Relaxed structures: I4/mcm KN3(101) on P42/mnm TiO2(100)

2 cells of KN3(101) on 4 of TiO2(100), with [1-1-1] along [01-1]; the film is strained by −0.1% and −2.4% in the plane and +2.2% along its normal. The learned potential PET-MAD placed the film on the substrate, for up to three pairs of terminations. DFT then relaxed up to 6 Å on each side of the interface, with the rest of the substrate held and the rest of the film rigid, and the same atoms of each slab alone.

The interface (16 K, 48 N, 64 O and 32 Ti atoms), relaxed in r2SCAN+rVV10:
160
Lattice="2.9574 4.5875 0 -8.8722 4.5875 0 0 0 51.84" pbc="T T F"
O -2.959 1.715 6.75
O -0.002 1.715 6.75
O -5.917 6.302 6.75
O -2.959 6.302 6.75
Ti -1.482 2.211 7.725
Ti -7.397 6.798 7.725
Ti -4.44 6.799 7.725
Ti -1.482 6.798 7.725
O -5.912 3.413 8.507
O -2.955 3.413 8.507
O 0.003 3.413 8.507
O -5.912 8 8.507
O -1.478 1.005 9.093
O -7.393 5.592 9.093
O -4.435 5.592 9.093
O -1.478 5.592 9.093
Ti -5.925 4.555 9.967
Ti -2.967 4.555 9.967
Ti -0.01 4.555 9.967
Ti -5.925 9.142 9.967
O -4.437 3.74 10.862
O -1.479 3.74 10.862
O 1.478 3.74 10.862
O -4.437 8.327 10.862
O 0.001 1.45 11.376
O -5.914 6.037 11.376
O -2.957 6.037 11.376
O 0 6.037 11.376
Ti -4.436 2.294 12.28
Ti -1.479 2.294 12.28
Ti 1.479 2.294 12.28
Ti -4.436 6.881 12.28
O -5.915 3.192 13.178
O -2.957 3.192 13.178
O 0 3.192 13.178
O -5.915 7.779 13.178
O -1.479 0.898 13.676
O -7.394 5.485 13.676
O -4.436 5.485 13.676
O -1.479 5.485 13.676
Ti 0 0 14.574
Ti -5.915 4.588 14.574
Ti -2.957 4.588 14.574
Ti 0 4.588 14.574
O -4.436 3.69 15.472
O -1.479 3.69 15.472
O 1.479 3.689 15.472
O -4.436 8.277 15.472
O 0 1.396 15.97
O -5.915 5.983 15.97
O -2.957 5.983 15.97
O 0 5.983 15.97
Ti -4.436 2.294 16.868
Ti -1.479 2.294 16.868
Ti 1.479 2.294 16.868
Ti -4.436 6.881 16.868
O -5.915 3.192 17.766
O -2.957 3.192 17.766
O 0 3.192 17.766
O -5.915 7.779 17.766
O -1.479 0.898 18.263
O -7.394 5.485 18.263
O -4.436 5.485 18.263
O -1.479 5.485 18.263
Ti 0 0 19.161
Ti -5.915 4.588 19.161
Ti -2.957 4.588 19.161
Ti 0 4.588 19.161
O -4.442 3.734 20.07
O -1.473 3.732 20.066
O 1.475 3.729 20.056
O -4.437 8.312 20.072
O -5.918 6.028 20.54
O -0.026 1.437 20.567
O -2.949 6.012 20.587
O 0.005 6.027 20.586
Ti -7.417 6.822 21.426
Ti -4.434 6.818 21.437
Ti -4.406 2.282 21.521
Ti -1.527 2.32 21.495
O -2.955 3.308 22.347
O 0.014 3.275 22.345
O -5.914 7.851 22.347
O -5.952 3.227 22.375
O -7.39 5.63 22.835
O -1.476 1.092 22.946
O -4.515 5.615 22.892
O -1.423 5.649 22.916
Ti -5.942 9.112 23.648
Ti -5.926 4.466 23.704
Ti 0.004 4.468 23.711
Ti -2.993 4.622 23.844
O -4.463 3.903 24.672
O -1.468 3.932 24.703
O 1.498 3.959 24.698
O -7.439 4.196 24.778
N -3.064 6.167 25.27
N -2.249 6.228 26.123
N -1.466 6.281 26.975
K -5.27 7.66 27.018
K -2.2 3.261 27.208
N -4.394 5.145 27.943
N 1.616 5.171 27.857
N -5.287 4.576 28.443
N 0.766 4.601 28.429
N -6.19 4.005 28.949
N -0.087 4.024 29.007
K -2.282 5.871 29.62
K 0.621 1.22 29.662
N -6.083 7.608 30.009
N -3.093 3.139 30.118
N -5.273 7.103 30.694
N -2.292 2.569 30.76
N -1.488 1.999 31.404
N -4.462 6.599 31.381
K -5.263 3.869 31.85
K 0.668 3.864 31.852
N -7.435 5.791 32.372
N -1.52 5.791 32.372
N -8.143 5.121 33.037
N -2.229 5.121 33.037
N -2.934 4.45 33.703
N -5.891 9.037 33.703
K -2.261 1.774 34.214
K -5.218 6.362 34.214
N -6.046 3.472 34.645
N -0.132 3.472 34.645
N -5.183 3.124 35.37
N 0.732 3.124 35.37
N -4.32 2.778 36.096
N 1.595 2.778 36.096
K -8.112 4.477 36.522
K -2.197 4.477 36.522
N -1.52 1.802 37.026
N -4.478 6.389 37.026
N -5.186 5.719 37.691
N 0.729 5.719 37.691
N -5.891 5.048 38.357
N 0.023 5.048 38.357
K 0.697 2.373 38.868
K -2.261 6.96 38.868
N -2.993 4.226 39.361
N -5.955 8.823 39.388
N -2.202 3.664 40.025
N -5.137 8.323 40.062
N -1.416 3.102 40.69
N -4.317 7.819 40.74
K -5.087 5.029 41.054
K 0.706 4.963 41.22
N -7.203 6.808 41.701
N -1.474 6.854 41.82
N 0.801 1.666 42.275
N -2.326 6.291 42.401
N -0.057 1.108 42.841
N -3.187 5.739 42.98
K -5.213 7.694 43.538
K -2.177 2.977 43.586
N -0.054 4.793 43.968
N 0.722 4.084 44.518
N 1.478 3.377 45.058

The strained slab of I4/mcm KN3(101) alone (16 K and 48 N atoms), relaxed in r2SCAN+rVV10:
64
Lattice="2.9574 4.5875 0 -8.8722 4.5875 0 0 0 33.6" pbc="T T F"
N -3.059 7.469 7.142
N -2.301 6.76 7.677
N -1.523 6.046 8.224
K -2.368 3.282 8.576
K -5.262 7.695 8.618
N 1.6 5.119 9.199
N -4.477 5.139 9.354
N 0.747 4.556 9.78
N -5.345 4.586 9.911
N -0.102 3.987 10.365
N -6.223 4.028 10.473
K -2.277 5.874 10.942
K 0.553 1.226 11.106
N -3.115 3.149 11.503
N -6.123 7.608 11.452
N -5.302 7.097 12.124
N -2.323 2.588 12.163
N -1.528 2.026 12.826
N -4.483 6.589 12.794
K -5.284 3.87 13.277
K 0.631 3.887 13.276
N -7.462 5.816 13.801
N -1.547 5.816 13.801
N -8.17 5.146 14.465
N -2.256 5.146 14.465
N -2.961 4.475 15.131
N -5.918 9.062 15.131
K -2.287 1.799 15.642
K -5.245 6.387 15.642
N -6.073 3.496 16.074
N -0.158 3.496 16.074
N -5.21 3.149 16.799
N 0.705 3.149 16.799
N -4.347 2.803 17.524
N 1.568 2.803 17.524
K -8.139 4.502 17.95
K -2.224 4.502 17.95
N -1.547 1.827 18.454
N -4.505 6.414 18.454
N -5.213 5.744 19.119
N 0.702 5.744 19.119
N -5.918 5.073 19.785
N -0.004 5.073 19.785
K 0.67 2.397 20.296
K -2.287 6.985 20.296
N -3.02 4.251 20.789
N -5.981 8.848 20.816
N -2.229 3.689 21.453
N -5.163 8.348 21.49
N -1.443 3.127 22.118
N -4.344 7.844 22.168
K -5.113 5.054 22.482
K 0.679 4.988 22.648
N -7.229 6.833 23.129
N -1.501 6.879 23.248
N 0.774 1.691 23.703
N -2.353 6.316 23.83
N -0.084 1.133 24.269
N -3.214 5.763 24.408
K -2.204 3.002 25.015
K -5.24 7.719 24.966
N -0.081 4.818 25.396
N 0.695 4.109 25.946
N 1.451 3.401 26.486
